Relaxed point defects in SSe5 (P1)

Each is one defect in a periodic cell, named by the atoms that it adds and removes. Nearby atoms may have rearranged, and its site needn't be the most stable one. Unless it was free, the lattice is the bulk crystal's, which may come from another functional.

One Se vacancy (S8Se39, charge +2), loosely relaxed in r2SCAN+rVV10:
47
Lattice="9.5872 4.47 -3.9436 -1.0446 -11.9115 -0.0865 0.8995 1.3427 -11.9717" pbc="T T T"
Se 3.266 -2.97 -13.152
Se 7.168 3.065 -13.013
Se 5.502 -5.581 -12.561
Se 2.675 0.376 -12.592
Se 9.474 0.438 -12.543
S 1.521 -9.335 -12.353
S 5.251 -3.366 -12.297
S 9.182 2.64 -12.191
Se 2.014 -6.066 -11.779
Se 8.667 -5.959 -11.669
Se 5.966 -0.136 -11.748
Se 1.788 -3.729 -11.477
Se 8.538 -3.598 -11.39
Se 5.737 2.196 -11.343
Se 4.149 -6.434 -10.835
Se 1.379 -0.475 -10.809
Se 8.117 -0.45 -10.819
Se 7.106 -7.364 -9.155
Se 0.37 -7.308 -9.187
Se 4.306 -1.382 -9.133
Se 6.544 -4.057 -8.655
Se 3.686 1.971 -8.556
S 6.322 -1.849 -8.354
S 2.359 -7.757 -8.339
Se 3.055 -4.511 -7.688
Se 6.979 1.467 -7.645
Se 5.668 -8.065 -7.42
Se 2.948 -2.161 -7.334
Se 5.25 -4.935 -6.877
Se 2.32 1.023 -6.875
Se 9.118 1.174 -6.658
Se 5.4 0.674 -5.403
Se 1.379 -5.679 -5.066
Se 8.191 -5.618 -5.023
Se 6.697 -2.417 -4.68
Se 3.712 -8.199 -4.586
Se 0.879 -2.456 -4.446
S 7.069 -0.27 -4.348
S 3.386 -6.038 -4.203
Se 4.372 -2.518 -4.162
S 0.56 -0.239 -4.236
Se 0.182 -8.864 -3.78
Se 3.907 -0.328 -3.618
Se 7.884 3.181 -3.534
Se -0.032 -6.529 -3.368
Se 6.817 -6.415 -3.275
Se 2.356 -9.201 -2.917

One Se vacancy (S8Se39, charge -2), loosely relaxed in r2SCAN+rVV10:
47
Lattice="9.5872 4.47 -3.9436 -1.0446 -11.9115 -0.0865 0.8995 1.3427 -11.9717" pbc="T T T"
Se 7.173 3.113 -13.154
Se 9.472 0.475 -12.711
Se 2.706 0.504 -12.611
Se 5.481 -5.454 -12.537
S 9.197 2.682 -12.357
S 1.418 -9.209 -12.324
S 5.339 -3.247 -12.251
Se 1.756 -5.888 -11.703
Se 8.714 -5.889 -11.657
Se 6.006 -0.007 -11.673
Se 1.727 -3.56 -11.401
Se 8.605 -3.542 -11.359
Se 5.771 2.375 -11.392
Se 1.381 -0.446 -10.896
Se 4.159 -6.393 -10.848
Se 8.19 -0.309 -10.839
Se 0.366 -7.198 -9.287
Se 7.02 -7.222 -9.199
Se 4.289 -1.309 -9.116
Se 6.505 -3.979 -8.598
Se 3.628 2.015 -8.601
S 2.367 -7.685 -8.445
S 6.303 -1.762 -8.297
Se 2.997 -4.414 -7.715
Se 6.827 1.529 -7.664
Se 5.63 -8.023 -7.455
Se 2.866 -2.069 -7.374
Se 5.163 -4.804 -6.837
Se 2.369 1.145 -6.806
Se 8.98 1.158 -6.741
Se 1.311 -5.797 -5.1
Se 8.084 -5.625 -5.096
Se 5.332 -0.134 -5.041
Se 3.572 -8.486 -4.688
Se 7.776 -2.527 -4.578
Se 0.767 -2.42 -4.51
S 3.354 -6.271 -4.401
S 7.427 -0.316 -4.3
S 0.483 -0.231 -4.265
Se 0.107 -8.868 -3.685
Se 7.89 3.115 -3.696
Se 4.177 -3.262 -3.489
Se 6.7 -6.477 -3.369
Se -0.071 -6.532 -3.26
Se 3.926 -0.869 -3.325
Se 2.286 -9.34 -2.899
Se 2.758 -3.945 -1.569

One Se vacancy (S8Se39, charge -4), relaxed in r2SCAN+rVV10:
47
Lattice="9.5872 4.47 -3.9436 -1.0446 -11.9115 -0.0865 0.8995 1.3427 -11.9717" pbc="T T T"
Se 7.186 3.067 -13.135
Se 3.086 0.437 -12.621
Se 9.385 0.393 -12.58
S 1.607 -9.412 -12.516
Se 5.557 -5.531 -12.517
S 5.366 -3.295 -12.288
S 9.195 2.63 -12.339
Se 1.41 -5.955 -11.798
Se 8.68 -5.9 -11.647
Se 5.753 0.049 -11.572
Se 1.71 -3.637 -11.53
Se 8.599 -3.526 -11.314
Se 5.803 2.408 -11.329
Se 1.67 -0.568 -10.903
Se 4.312 -6.454 -10.781
Se 8.271 -0.453 -10.693
Se 0.327 -7.223 -9.313
Se 6.943 -7.166 -9.208
Se 4.27 -1.271 -9.051
Se 6.473 -3.976 -8.578
Se 3.595 2.009 -8.642
S 2.339 -7.69 -8.495
S 6.293 -1.763 -8.26
Se 2.937 -4.439 -7.827
Se 6.823 1.576 -7.636
Se 5.599 -7.975 -7.424
Se 2.824 -2.117 -7.346
Se 5.117 -4.798 -6.815
Se 2.368 1.159 -6.813
Se 8.979 1.185 -6.72
Se 1.341 -5.772 -5.229
Se 7.52 -5.087 -5.049
Se 5.46 -0.087 -5.01
Se 3.598 -8.523 -4.694
Se 0.724 -2.349 -4.512
S 3.404 -6.324 -4.43
Se 7.631 -2.623 -4.377
S 0.438 -0.173 -4.223
S 7.56 -0.074 -4.195
Se 0.099 -8.889 -3.724
Se 8.229 3.265 -3.701
Se 4.159 -3.266 -3.585
Se 0.011 -6.536 -3.417
Se 3.907 -0.867 -3.429
Se 6.66 -6.381 -3.292
Se 2.26 -9.414 -2.91
Se 2.806 -4.06 -1.651

One Se vacancy (S8Se39, charge +1, atomic moments summing to 0.6 μB), loosely relaxed in r2SCAN+rVV10:
47
Lattice="9.5872 4.47 -3.9436 -1.0446 -11.9115 -0.0865 0.8995 1.3427 -11.9717" pbc="T T T"
Se 3.275 -2.936 -13.189
Se 7.157 3.084 -13.045
Se 5.523 -5.565 -12.613
Se 2.672 0.432 -12.631
Se 9.409 0.409 -12.595
S 1.47 -9.277 -12.404
S 5.286 -3.341 -12.382
S 9.178 2.621 -12.255
Se 1.993 -6.02 -11.793
Se 8.723 -5.996 -11.683
Se 5.922 -0.093 -11.732
Se 1.827 -3.671 -11.475
Se 8.537 -3.635 -11.395
Se 5.724 2.252 -11.359
Se 4.143 -6.386 -10.883
Se 1.385 -0.412 -10.841
Se 8.082 -0.446 -10.841
Se 0.356 -7.353 -9.199
Se 7.15 -7.355 -9.163
Se 4.272 -1.389 -9.089
Se 6.531 -4.053 -8.618
Se 3.68 1.949 -8.563
S 2.364 -7.755 -8.364
S 6.284 -1.848 -8.288
Se 3.012 -4.511 -7.687
Se 6.926 1.437 -7.676
Se 5.655 -8.084 -7.483
Se 2.885 -2.162 -7.33
Se 5.205 -4.936 -6.871
Se 2.36 1.088 -6.806
Se 9.08 1.149 -6.703
Se 5.358 0.543 -5.356
Se 1.364 -5.712 -5.11
Se 8.13 -5.62 -5.117
Se 3.688 -8.263 -4.629
Se 0.888 -2.468 -4.444
Se 6.906 -2.394 -4.401
S 3.378 -6.092 -4.265
S 7.122 -0.197 -4.288
S 0.582 -0.257 -4.197
Se 0.175 -8.872 -3.79
Se 4.593 -2.611 -3.835
Se 7.871 3.207 -3.581
Se 3.985 -0.385 -3.494
Se -0.053 -6.533 -3.397
Se 6.792 -6.379 -3.319
Se 2.345 -9.216 -2.913

One Se vacancy (S8Se39, charge -1, atomic moments summing to 0.6 μB), loosely relaxed in r2SCAN+rVV10:
47
Lattice="9.5872 4.47 -3.9436 -1.0446 -11.9115 -0.0865 0.8995 1.3427 -11.9717" pbc="T T T"
Se 7.173 3.12 -13.135
Se 5.481 -5.435 -12.568
Se 2.716 0.54 -12.611
Se 9.428 0.461 -12.635
S 1.384 -9.192 -12.3
S 5.371 -3.22 -12.294
S 9.194 2.679 -12.343
Se 1.696 -5.845 -11.733
Se 8.737 -5.929 -11.639
Se 5.971 0.011 -11.649
Se 1.757 -3.535 -11.512
Se 5.751 2.387 -11.39
Se 8.604 -3.583 -11.293
Se 4.086 -6.344 -10.93
Se 1.398 -0.431 -10.914
Se 8.147 -0.315 -10.793
Se 0.316 -7.275 -9.181
Se 7.033 -7.254 -9.181
Se 4.272 -1.318 -9.1
Se 6.5 -3.99 -8.61
Se 3.639 1.975 -8.6
S 2.364 -7.72 -8.432
S 6.288 -1.78 -8.295
Se 2.986 -4.438 -7.732
Se 6.832 1.505 -7.645
Se 5.613 -8.039 -7.458
Se 2.851 -2.092 -7.364
Se 5.156 -4.838 -6.869
Se 2.394 1.134 -6.783
Se 9.015 1.149 -6.778
Se 1.358 -5.797 -5.16
Se 8.043 -5.632 -5.073
Se 5.317 -0.046 -5.071
Se 3.583 -8.503 -4.669
Se 7.664 -2.519 -4.5
Se 0.8 -2.418 -4.537
S 3.384 -6.289 -4.402
S 7.436 -0.34 -4.282
S 0.499 -0.23 -4.261
Se 0.111 -8.87 -3.689
Se 7.885 3.096 -3.68
Se 4.265 -3.216 -3.522
Se -0.025 -6.512 -3.357
Se 6.667 -6.49 -3.352
Se 4.022 -0.829 -3.3
Se 2.284 -9.307 -2.859
Se 2.839 -3.885 -1.641

One Se vacancy (S8Se39, charge -3, atomic moments summing to 0.7 μB), loosely relaxed in r2SCAN+rVV10:
47
Lattice="9.5872 4.47 -3.9436 -1.0446 -11.9115 -0.0865 0.8995 1.3427 -11.9717" pbc="T T T"
Se 7.224 3.137 -13.157
Se 9.481 0.467 -12.665
Se 2.796 0.593 -12.632
Se 5.522 -5.491 -12.519
S 9.25 2.684 -12.378
S 1.586 -9.198 -12.317
S 5.329 -3.27 -12.24
Se 1.533 -5.908 -11.757
Se 8.683 -5.884 -11.635
Se 5.986 0.025 -11.645
Se 1.721 -3.593 -11.435
Se 5.822 2.437 -11.395
Se 8.604 -3.536 -11.331
Se 1.445 -0.418 -10.95
Se 4.235 -6.462 -10.825
Se 8.187 -0.316 -10.819
Se 0.334 -7.181 -9.297
Se 6.949 -7.187 -9.215
Se 4.279 -1.33 -9.096
Se 6.508 -4.004 -8.561
Se 3.591 2.007 -8.644
S 2.34 -7.692 -8.479
S 6.303 -1.779 -8.304
Se 3.024 -4.453 -7.709
Se 6.801 1.542 -7.648
Se 5.585 -8.005 -7.458
Se 2.875 -2.128 -7.35
Se 2.371 1.154 -6.817
Se 8.97 1.158 -6.754
Se 5.264 -4.846 -6.74
Se 7.757 -5.392 -5.167
Se 1.347 -5.805 -5.141
Se 5.419 -0.168 -5.034
Se 3.561 -8.55 -4.67
Se 7.74 -2.596 -4.479
Se 0.746 -2.368 -4.518
S 3.376 -6.333 -4.396
S 0.445 -0.19 -4.261
S 7.533 -0.254 -4.228
Se 0.079 -8.884 -3.672
Se 7.952 3.172 -3.719
Se 4.147 -3.319 -3.527
Se 6.627 -6.414 -3.39
Se 3.965 -0.913 -3.365
Se -0.038 -6.532 -3.336
Se 2.251 -9.383 -2.852
Se 2.779 -3.994 -1.59

One S vacancy (S7Se40, charge +2), loosely relaxed in r2SCAN+rVV10:
47
Lattice="9.5872 4.47 -3.9436 -1.0446 -11.9115 -0.0865 0.8995 1.3427 -11.9717" pbc="T T T"
Se 3.311 -2.844 -13.141
Se 7.835 2.448 -12.953
Se 5.487 -5.542 -12.71
Se 9.048 0.42 -12.565
Se 2.742 0.521 -12.56
S 5.334 -3.344 -12.402
S 1.448 -9.194 -12.348
Se 2.022 -5.956 -11.686
Se 8.75 -6.024 -11.711
Se 5.78 -0.152 -11.606
Se 6.012 2.195 -11.528
Se 8.58 -3.699 -11.388
Se 1.942 -3.618 -11.371
Se 4.229 -6.442 -10.953
Se 1.415 -0.313 -10.801
Se 7.945 -0.403 -10.695
Se 7.092 -7.242 -9.162
Se 0.397 -7.32 -9.143
Se 4.233 -1.326 -9.077
Se 6.499 -3.936 -8.524
Se 3.724 1.929 -8.538
S 2.42 -7.775 -8.348
S 6.207 -1.739 -8.184
Se 2.964 -4.485 -7.813
Se 6.922 1.546 -7.617
Se 2.681 -2.149 -7.495
Se 5.691 -8.016 -7.418
Se 5.103 -4.825 -6.867
Se 2.363 1.073 -6.804
Se 9.117 1.181 -6.806
Se 1.353 -5.751 -5.202
Se 8.121 -5.625 -5.15
Se 5.268 0.291 -5.102
Se 3.677 -8.335 -4.64
Se 0.8 -2.418 -4.65
Se 7.53 -2.354 -4.582
S 3.377 -6.135 -4.385
S 0.566 -0.22 -4.309
S 7.298 -0.142 -4.32
Se 3.981 -2.86 -3.774
Se 0.182 -8.857 -3.72
Se 7.937 3.171 -3.637
Se -0.023 -6.507 -3.436
Se 6.706 -6.391 -3.421
Se 3.852 -0.515 -3.376
Se 2.362 -9.229 -2.9
Se 6.141 -3.222 -2.884

One S vacancy (S7Se40, charge -2), relaxed in r2SCAN+rVV10:
47
Lattice="9.5872 4.47 -3.9436 -1.0446 -11.9115 -0.0865 0.8995 1.3427 -11.9717" pbc="T T T"
Se 6.974 3.375 -13.166
Se 3.279 -2.899 -13.098
Se 5.553 -5.655 -12.634
Se 2.712 0.437 -12.562
S 1.436 -9.266 -12.385
S 5.313 -3.304 -12.352
Se 9.714 0.89 -12.128
Se 6.116 0.041 -11.785
Se 2.038 -5.967 -11.662
Se 8.651 -5.999 -11.722
Se 8.538 -3.608 -11.389
Se 5.823 2.375 -11.37
Se 1.836 -3.614 -11.332
Se 4.207 -6.324 -10.82
Se 1.36 -0.383 -10.819
Se 8.227 -0.407 -10.833
Se 0.378 -7.324 -9.169
Se 7.095 -7.31 -9.207
Se 4.332 -1.387 -9.218
Se 6.537 -4.017 -8.609
Se 3.668 1.892 -8.616
S 2.372 -7.805 -8.362
S 6.321 -1.817 -8.324
Se 2.775 -4.52 -7.753
Se 6.917 1.505 -7.652
Se 2.689 -2.126 -7.645
Se 5.659 -8.03 -7.457
Se 5.127 -4.858 -6.921
Se 2.315 1.024 -6.89
Se 9.077 1.158 -6.757
Se 8.116 -5.668 -5.227
Se 1.396 -5.777 -5.111
Se 5.265 0.24 -5.125
Se 3.674 -8.425 -4.565
Se 0.802 -2.48 -4.598
Se 7.521 -2.415 -4.613
S 3.42 -6.214 -4.299
S 0.561 -0.266 -4.323
S 7.265 -0.212 -4.274
Se 0.238 -8.964 -3.721
Se 3.995 -2.898 -3.746
Se 7.861 3.117 -3.641
Se 6.684 -6.435 -3.469
Se 0.021 -6.645 -3.38
Se 3.844 -0.532 -3.39
Se 6.168 -3.275 -2.878
Se 2.558 -9.359 -2.708

One S vacancy (S7Se40, charge -4), loosely relaxed in r2SCAN+rVV10:
47
Lattice="9.5872 4.47 -3.9436 -1.0446 -11.9115 -0.0865 0.8995 1.3427 -11.9717" pbc="T T T"
Se 7.096 -1.904 -14.734
Se 6.958 3.31 -13.18
Se 3.308 -3.09 -13.113
Se 5.601 -5.799 -12.584
Se 2.596 0.299 -12.614
S 1.378 -9.395 -12.449
S 5.345 -3.398 -12.34
Se 9.7 0.929 -12.123
Se 1.832 -6.283 -11.805
Se 6.087 0.038 -11.796
Se 8.62 -5.946 -11.721
Se 1.889 -3.937 -11.425
Se 8.542 -3.573 -11.431
Se 5.777 2.391 -11.344
Se 8.217 -0.383 -10.855
Se 1.253 -0.494 -10.846
Se 4.632 -6.52 -10.584
Se 0.44 -7.314 -9.301
Se 6.888 -7.109 -9.349
Se 4.344 -1.378 -9.236
Se 6.562 -4.003 -8.599
Se 3.651 1.893 -8.598
S 2.387 -7.806 -8.39
S 6.33 -1.78 -8.318
Se 2.79 -4.491 -7.764
Se 2.699 -2.095 -7.651
Se 6.943 1.566 -7.739
Se 5.662 -7.986 -7.521
Se 5.133 -4.799 -6.91
Se 2.305 1.022 -6.849
Se 9.079 1.205 -6.792
Se 8.042 -5.748 -5.226
Se 5.233 0.323 -5.19
Se 1.365 -5.763 -5.105
Se 3.639 -8.433 -4.634
Se 0.842 -2.333 -4.575
S 3.403 -6.204 -4.339
S 0.666 -0.179 -4.247
S 7.186 0.147 -4.239
Se 7.836 -2.177 -4.089
Se 4.039 -2.884 -3.782
Se 0.227 -8.944 -3.711
Se 7.743 3.114 -3.608
Se 3.828 -0.542 -3.467
Se 6.685 -6.391 -3.407
Se 0.03 -6.622 -3.332
Se 2.514 -9.322 -2.765

One S vacancy (S7Se40, charge +1, atomic moments summing to 0.7 μB), relaxed in r2SCAN+rVV10:
47
Lattice="9.5872 4.47 -3.9436 -1.0446 -11.9115 -0.0865 0.8995 1.3427 -11.9717" pbc="T T T"
Se 3.267 -2.841 -13.174
Se 5.435 -5.563 -12.789
Se 2.734 0.519 -12.569
S 5.298 -3.366 -12.451
Se 9.137 0.319 -12.373
S 1.442 -9.194 -12.342
Se 8.35 2.528 -12.041
Se 8.712 -6.018 -11.813
Se 1.99 -5.961 -11.714
Se 5.911 -0.183 -11.674
Se 6.029 2.19 -11.635
Se 8.499 -3.691 -11.431
Se 1.926 -3.613 -11.376
Se 4.207 -6.433 -10.985
Se 1.401 -0.344 -10.82
Se 7.92 -0.627 -10.562
Se 0.352 -7.29 -9.161
Se 4.208 -1.326 -9.165
Se 7.075 -7.174 -9.149
Se 6.507 -3.917 -8.557
Se 3.684 1.987 -8.617
S 2.363 -7.737 -8.331
S 6.179 -1.717 -8.223
Se 2.969 -4.497 -7.836
Se 6.887 1.605 -7.67
Se 2.678 -2.137 -7.547
Se 5.659 -7.959 -7.416
Se 5.103 -4.776 -6.871
Se 2.333 1.063 -6.905
Se 9.057 1.202 -6.82
Se 1.373 -5.733 -5.187
Se 8.139 -5.665 -5.201
Se 5.272 0.295 -5.1
Se 3.675 -8.352 -4.667
Se 0.788 -2.414 -4.639
Se 7.533 -2.34 -4.616
S 3.397 -6.142 -4.382
S 0.556 -0.206 -4.336
S 7.277 -0.139 -4.258
Se 0.186 -8.862 -3.767
Se 4.002 -2.844 -3.769
Se 7.897 3.112 -3.601
Se 6.682 -6.423 -3.492
Se -0.031 -6.514 -3.447
Se 3.833 -0.495 -3.392
Se 2.356 -9.202 -2.903
Se 6.175 -3.258 -2.928

One S vacancy (S7Se40, charge -1, atomic moments summing to 0.6 μB), relaxed in r2SCAN+rVV10:
47
Lattice="9.5872 4.47 -3.9436 -1.0446 -11.9115 -0.0865 0.8995 1.3427 -11.9717" pbc="T T T"
Se 3.312 -2.905 -13.129
Se 7.092 3.25 -13.074
Se 5.569 -5.644 -12.591
Se 2.708 0.409 -12.556
Se 9.471 0.763 -12.499
S 1.452 -9.292 -12.371
S 5.321 -3.334 -12.326
Se 2.041 -5.99 -11.683
Se 8.718 -5.975 -11.68
Se 5.942 -0.011 -11.746
Se 1.862 -3.63 -11.391
Se 8.573 -3.619 -11.364
Se 5.797 2.353 -11.374
Se 8.157 -0.208 -10.909
Se 4.205 -6.332 -10.807
Se 1.366 -0.401 -10.799
Se 0.4 -7.344 -9.161
Se 7.102 -7.317 -9.193
Se 4.307 -1.362 -9.178
Se 6.5 -4.011 -8.59
Se 3.7 1.924 -8.597
S 2.406 -7.778 -8.354
S 6.32 -1.795 -8.332
Se 2.847 -4.425 -7.743
Se 6.904 1.482 -7.656
Se 5.672 -8.07 -7.46
Se 2.785 -2.039 -7.508
Se 5.08 -4.836 -6.905
Se 2.378 1.086 -6.838
Se 9.075 1.124 -6.794
Se 8.118 -5.712 -5.177
Se 1.388 -5.792 -5.145
Se 5.261 0.216 -5.133
Se 3.68 -8.411 -4.614
Se 0.821 -2.486 -4.605
Se 7.519 -2.407 -4.606
S 3.401 -6.205 -4.313
S 0.566 -0.279 -4.302
S 7.268 -0.201 -4.286
Se 0.236 -8.952 -3.706
Se 4.026 -2.899 -3.725
Se 7.877 3.1 -3.614
Se 0.009 -6.622 -3.395
Se 6.689 -6.45 -3.428
Se 3.844 -0.539 -3.388
Se 6.198 -3.259 -2.852
Se 2.463 -9.306 -2.807

One interstitial Se atom (S8Se41, charge +2), loosely relaxed in r2SCAN+rVV10:
49
Lattice="9.5872 4.47 -3.9436 -1.0446 -11.9115 -0.0865 0.8995 1.3427 -11.9717" pbc="T T T"
Se 7.64 -4.183 -14.425
Se 3.174 -2.822 -12.951
Se 7.126 3.161 -12.958
Se 2.74 0.479 -12.655
S 1.438 -9.201 -12.588
Se 5.461 -5.455 -12.471
Se 9.38 0.497 -12.488
S 9.152 2.709 -12.185
S 5.171 -3.248 -12.122
Se 8.747 -5.878 -11.694
Se 5.884 0.016 -11.601
Se 1.974 -5.95 -11.548
Se 8.56 -3.525 -11.286
Se 5.697 2.369 -11.259
Se 1.763 -3.61 -11.222
Se 1.471 -0.091 -10.774
Se 4.153 -6.316 -10.706
Se 8.054 -0.36 -10.737
Se 7.201 -7.349 -9.155
Se 4.265 -1.323 -9.1
Se 0.588 -7.206 -8.948
Se 6.508 -3.963 -8.551
Se 3.799 2.044 -8.437
S 6.268 -1.752 -8.259
S 2.542 -7.67 -8.066
Se 2.949 -4.424 -7.669
Se 6.982 1.472 -7.606
Se 5.788 -8.077 -7.408
Se 2.803 -2.061 -7.394
Se 5.134 -4.79 -6.83
Se 2.379 1.117 -6.821
Se 9.152 1.074 -6.761
Se 8.455 -5.568 -5.899
Se 1.369 -5.776 -5.098
Se 5.227 0.149 -5.144
Se 0.868 -2.599 -4.673
Se 7.433 -2.528 -4.64
Se 3.665 -8.372 -4.525
Se 6.515 -6.745 -4.519
S 0.682 -0.383 -4.35
S 7.228 -0.366 -4.303
S 3.328 -6.172 -4.2
Se 0.295 -8.831 -3.794
Se 3.592 -2.954 -3.744
Se 7.962 2.989 -3.556
Se 3.887 -0.649 -3.362
Se -0.077 -6.479 -3.344
Se 2.389 -9.267 -2.77
Se 5.995 -3.324 -2.812

One interstitial Se atom (S8Se41, charge +4), loosely relaxed in r2SCAN+rVV10:
49
Lattice="9.5872 4.47 -3.9436 -1.0446 -11.9115 -0.0865 0.8995 1.3427 -11.9717" pbc="T T T"
Se 7.196 3.211 -13.092
Se 9.389 0.503 -12.758
Se 5.501 -5.423 -12.69
Se 2.746 0.542 -12.469
S 5.256 -3.208 -12.389
S 9.219 2.694 -12.351
S 1.395 -9.187 -12.213
Se 8.839 -5.977 -11.934
Se 1.901 -5.853 -11.838
Se 5.919 0.087 -11.7
Se 8.606 -3.626 -11.557
Se 1.781 -3.477 -11.523
Se 5.809 2.426 -11.339
Se 4.057 -6.251 -10.999
Se 8.126 -0.355 -10.966
Se 1.385 -0.376 -10.779
Se 6.559 -4.978 -9.469
Se 0.479 -7.28 -9.282
Se 4.257 -1.698 -9.29
Se 7.314 -7.181 -9.153
Se 3.827 1.989 -8.716
S 2.483 -7.739 -8.457
S 6.3 -1.71 -8.406
Se 2.807 -4.554 -7.675
Se 7.027 1.639 -7.651
Se 2.859 -2.143 -7.499
Se 6.589 -3.68 -7.442
Se 5.972 -7.986 -7.279
Se 2.448 1.038 -7.06
Se 9.236 1.126 -6.916
Se 4.522 -5.249 -6.232
Se 1.202 -6.093 -5.462
Se 5.142 0.315 -5.217
Se 8.108 -5.646 -5.093
Se 3.725 -8.875 -4.793
Se 0.792 -2.358 -4.787
S 3.224 -6.332 -4.6
Se 7.395 -2.307 -4.599
S 1.218 -0.259 -4.287
S 7.138 -0.108 -4.309
Se 3.945 -2.839 -3.832
Se 0.25 -8.962 -3.69
Se 7.924 3.043 -3.693
Se 0.063 -6.599 -3.487
Se 6.563 -6.524 -3.519
Se 3.708 -0.482 -3.389
Se 2.437 -9.252 -2.881
Se 6.053 -3.2 -2.864
Se 2.364 -4.051 -1.225

One interstitial Se atom (S8Se41, charge -2), loosely relaxed in r2SCAN+rVV10:
49
Lattice="9.5872 4.47 -3.9436 -1.0446 -11.9115 -0.0865 0.8995 1.3427 -11.9717" pbc="T T T"
Se 7.187 -1.768 -14.799
S 5.229 -4.036 -13.278
Se 7.243 2.733 -13.093
Se 5.783 -6.127 -12.887
Se 9.509 0.233 -12.473
Se 2.761 0.405 -12.523
S 1.582 -9.085 -12.375
S 9.242 2.483 -12.234
Se 2.244 -5.795 -11.797
Se 8.658 -6.051 -11.71
Se 8.409 -3.638 -11.637
Se 5.862 -0.264 -11.549
Se 1.865 -3.437 -11.371
Se 5.767 2.21 -11.351
Se 5.433 -3.135 -11.313
Se 4.326 -6.412 -10.951
Se 8.105 -0.569 -10.768
Se 1.415 -0.14 -10.686
Se 0.491 -7.339 -9.246
Se 7.093 -7.219 -9.068
Se 4.278 -1.278 -8.919
Se 6.572 -3.917 -8.351
Se 3.711 1.994 -8.447
S 2.467 -7.707 -8.321
S 6.286 -1.699 -8.073
Se 6.86 1.481 -7.747
Se 3.095 -4.431 -7.602
Se 5.681 -8.11 -7.394
Se 2.846 -2.085 -7.211
Se 2.316 1.143 -6.739
Se 5.238 -4.798 -6.628
Se 9.134 1.131 -6.643
Se 1.39 -5.652 -5.156
Se 8.261 -5.588 -5.178
Se 5.331 0.364 -5.162
Se 3.69 -8.321 -4.666
Se 7.575 -2.291 -4.596
Se 0.826 -2.425 -4.469
S 3.402 -6.13 -4.355
S 7.345 -0.065 -4.32
S 0.561 -0.219 -4.196
Se 0.193 -8.798 -3.776
Se 4.07 -2.754 -3.618
Se 7.957 3.263 -3.567
Se 6.739 -6.263 -3.477
Se 0.012 -6.44 -3.392
Se 3.898 -0.408 -3.374
Se 2.349 -9.158 -2.89
Se 1.839 -3.658 -1.248

One interstitial Se atom (S8Se41, charge -4), loosely relaxed in r2SCAN+rVV10:
49
Lattice="9.5872 4.47 -3.9436 -1.0446 -11.9115 -0.0865 0.8995 1.3427 -11.9717" pbc="T T T"
Se 7.013 -1.803 -14.451
Se 7.055 0.247 -13.595
Se 5.426 -5.559 -12.556
Se 7.509 3.05 -12.568
S 1.766 -9.451 -12.394
S 5.092 -3.363 -12.27
S 9.67 2.784 -12.255
Se 1.702 -6.001 -11.927
Se 8.733 -5.895 -11.59
Se 1.669 -3.64 -11.535
Se 8.604 -3.472 -11.354
Se 5.5 -0.005 -11.286
Se 5.044 2.223 -11.166
Se 1.429 -0.526 -10.951
Se 3.958 -6.431 -10.929
Se 8.8 -0.44 -10.64
Se 0.366 -7.316 -9.269
Se 6.95 -7.241 -9.216
Se 4.252 -1.258 -9.121
Se 6.473 -4.019 -8.638
Se 3.634 1.912 -8.587
S 2.372 -7.762 -8.458
Se 0.412 -3.92 -8.453
S 6.324 -1.811 -8.448
Se 6.745 1.563 -7.736
Se 3.132 -4.471 -7.49
Se 5.555 -7.96 -7.437
Se 3.104 -2.177 -7.13
Se 8.91 1.164 -6.851
Se 5.474 -4.899 -6.671
Se 2.34 1.189 -6.652
Se 1.393 -5.594 -5.309
Se 7.963 -5.437 -5.335
Se 5.279 0.135 -5.281
Se 7.72 -2.451 -4.998
Se 3.766 -8.306 -4.576
Se 0.678 -2.4 -4.636
S 7.332 -0.29 -4.462
S 0.397 -0.218 -4.294
S 3.572 -6.157 -4.205
Se 3.978 -3.029 -3.922
Se 0.212 -8.795 -3.83
Se 3.742 -0.743 -3.67
Se 7.89 3.229 -3.554
Se -0.049 -6.46 -3.502
Se 6.921 -6.35 -3.418
Se 2.351 -9.302 -2.925
Se 2.263 -4.304 -1.283
Se 1.657 -0.942 -0.915

One interstitial Se atom (S8Se41, charge +1, atomic moments summing to 0.7 μB), loosely relaxed in r2SCAN+rVV10:
49
Lattice="9.5872 4.47 -3.9436 -1.0446 -11.9115 -0.0865 0.8995 1.3427 -11.9717" pbc="T T T"
Se 7.651 -4.433 -14.268
Se 3.226 -2.84 -12.971
Se 7.13 3.141 -12.996
Se 2.743 0.471 -12.642
S 1.398 -9.217 -12.535
Se 9.395 0.5 -12.481
Se 5.449 -5.5 -12.428
S 9.149 2.709 -12.187
S 5.192 -3.286 -12.096
Se 5.898 -0.017 -11.653
Se 1.944 -5.926 -11.556
Se 8.793 -5.915 -11.585
Se 5.698 2.339 -11.302
Se 1.783 -3.578 -11.235
Se 8.579 -3.555 -11.247
Se 1.438 -0.162 -10.798
Se 4.107 -6.358 -10.674
Se 8.049 -0.37 -10.746
Se 7.123 -7.264 -9.154
Se 4.24 -1.313 -9.117
Se 0.546 -7.205 -8.957
Se 6.5 -3.944 -8.565
Se 3.757 2.031 -8.447
S 6.255 -1.73 -8.295
S 2.504 -7.683 -8.09
Se 2.97 -4.409 -7.662
Se 6.901 1.496 -7.621
Se 5.729 -8.056 -7.413
Se 2.825 -2.048 -7.369
Se 5.152 -4.759 -6.815
Se 9.092 1.1 -6.816
Se 2.432 1.115 -6.737
Se 8.369 -5.587 -5.781
Se 1.376 -5.741 -5.131
Se 5.277 0.231 -5.08
Se 7.609 -2.391 -4.818
Se 0.783 -2.536 -4.694
Se 3.652 -8.329 -4.479
Se 6.498 -6.793 -4.413
S 0.598 -0.348 -4.342
S 7.307 -0.267 -4.323
S 3.31 -6.121 -4.182
Se 0.234 -8.799 -3.758
Se 3.814 -2.928 -3.745
Se 7.977 2.859 -3.675
Se -0.109 -6.426 -3.384
Se 3.925 -0.622 -3.327
Se 6.159 -3.511 -3.075
Se 2.334 -9.213 -2.748
